Relaxed structures from a DFT study of the aqueous cleavage of the Si-N bond of Si(NHSiH3)(NH2)2-NH2 (a cluster model of silicon nitride) by F⁻; 3 further explicit waters

They can include metastable forms and fragments. Learned potentials proposed many of the starting structures.

The reactants' complex (1 F, 16 H, 4 N, 3 O and 2 Si atoms, charge -1, singlet), relaxed in B3LYP-D4 in a continuum of water:
26
pbc="F F F"
N -1.089 2.801 -0.158
Si -0.064 1.502 0.312
N 1.664 1.634 0.18
N -0.524 0.205 -0.719
Si -2.019 -0.01 -1.549
N -0.318 1.222 2.003
F 0.712 -2.354 -0.003
O 2.819 -0.948 0.74
O -0.604 -1.682 2.204
O 0.387 -3.509 -2.29
H -1.152 3.075 -1.137
H -1.155 3.623 0.44
H 2.12 2.317 0.786
H 2.031 1.746 -0.765
H 0.001 -0.671 -0.581
H -3.214 0.013 -0.659
H -2.236 1.042 -2.577
H -1.984 -1.331 -2.228
H -1.183 1.56 2.425
H 0.458 1.384 2.643
H 2.467 -0.037 0.595
H 2.064 -1.527 0.46
H -0.132 -1.982 1.386
H -0.53 -0.699 2.167
H 0.526 -3.082 -1.397
H 0.955 -4.293 -2.281

The products' complex (1 F, 16 H, 4 N, 3 O and 2 Si atoms, charge -1, singlet), relaxed in B3LYP-D4 in a continuum of water:
26
pbc="F F F"
N 0.507 1.976 1.437
Si -0.865 0.41 1.11
N -1.902 1.236 2.243
N -0.846 0.869 -0.589
Si -1.796 0.158 -1.828
N 1.934 -1.134 -2.139
F -2.128 -0.748 0.766
O 0.162 -3.031 0.662
O 0.249 -0.639 1.636
O 2.616 -0.339 0.494
H 1.096 -3.254 0.541
H 0.202 2.909 1.146
H -2.896 1.024 2.228
H -1.747 2.202 2.517
H -0.18 1.568 -0.906
H -1.573 -1.301 -2.027
H -1.422 0.823 -3.11
H -3.264 0.346 -1.66
H 2.647 -1.626 -2.682
H 1.726 -0.446 0.955
H 1.38 1.77 0.944
H 0.746 2.033 2.43
H 1.141 -1.774 -2.05
H 1.616 -0.352 -2.716
H 2.425 -0.604 -0.443
H 0.172 -2.078 1.042

An intermediate (1 F, 16 H, 4 N, 3 O and 2 Si atoms, charge -1, singlet), relaxed in B3LYP-D4 in a continuum of water:
26
pbc="F F F"
N -1.251 -1.987 0.099
Si -0.309 -0.491 -0.064
N -0.653 0.831 1.069
N 0.696 -0.197 -1.474
Si 0.191 0.485 -2.964
N 1.121 -1.063 0.947
F -1.679 0.152 -1.059
O 0.912 2.967 0.333
O -2.732 -1.731 2.434
O 2.905 1.019 1.14
H -0.715 -2.84 0.253
H -1.955 -2.161 -0.617
H 1.614 -1.856 0.53
H -1.616 1.162 1.086
H 1.695 -0.356 -1.37
H 1.397 0.557 -3.842
H -0.336 1.876 -2.875
H -0.819 -0.317 -3.707
H 0.858 -1.367 1.887
H 2.265 0.235 1.085
H 0.296 2.199 0.561
H 0.881 3.03 -0.633
H -2.191 -1.81 1.59
H -2.603 -0.814 2.716
H 2.359 1.775 0.844
H -0.332 0.701 2.028

An intermediate (1 F, 16 H, 4 N, 3 O and 2 Si atoms, charge -1, singlet), relaxed in B3LYP-D4 in a continuum of water:
26
pbc="F F F"
N 0.363 1.842 2.133
Si -0.434 0.817 0.981
N -1.531 -0.471 1.468
N -0.102 0.999 -0.723
Si -1.01 1.94 -1.833
N 1.075 -0.474 1.118
F -1.76 1.935 0.836
O 2.267 -0.653 -2.192
O -1.713 -2.243 -0.775
O 0.927 -2.434 -0.897
H -0.155 2.599 2.57
H 1.113 1.515 2.736
H -2.446 -0.163 1.791
H -1.184 -1.183 2.11
H 1.784 -1.4 -1.681
H -1.003 3.402 -1.549
H -2.439 1.538 -1.958
H -0.392 1.759 -3.177
H 1.972 -0.014 0.938
H 1.153 -0.889 2.051
H 2.968 -0.355 -1.595
H 0.665 0.473 -1.144
H 1.008 -1.267 0.429
H -0.722 -2.388 -0.863
H -1.762 -1.598 -0.026
H 1.356 -3.289 -0.749

A reactant or product on its own (10 H, 4 N and 2 Si atoms, singlet), relaxed in B3LYP-D4 in a continuum of water:
16
pbc="F F F"
N -0.501 1.489 0.628
Si 0.413 0.029 0.599
N 2.025 0.571 0.354
N 0.536 -1.035 1.945
N -0.399 -0.903 -0.616
Si -1.293 -0.331 -1.976
H -0.137 2.301 1.121
H -1.515 1.454 0.71
H 2.795 -0.093 0.399
H 2.219 1.297 -0.332
H -0.263 -1.604 2.216
H 1.068 -0.753 2.766
H -0.229 -1.908 -0.598
H -1.598 -1.494 -2.849
H -0.539 0.672 -2.774
H -2.581 0.309 -1.592
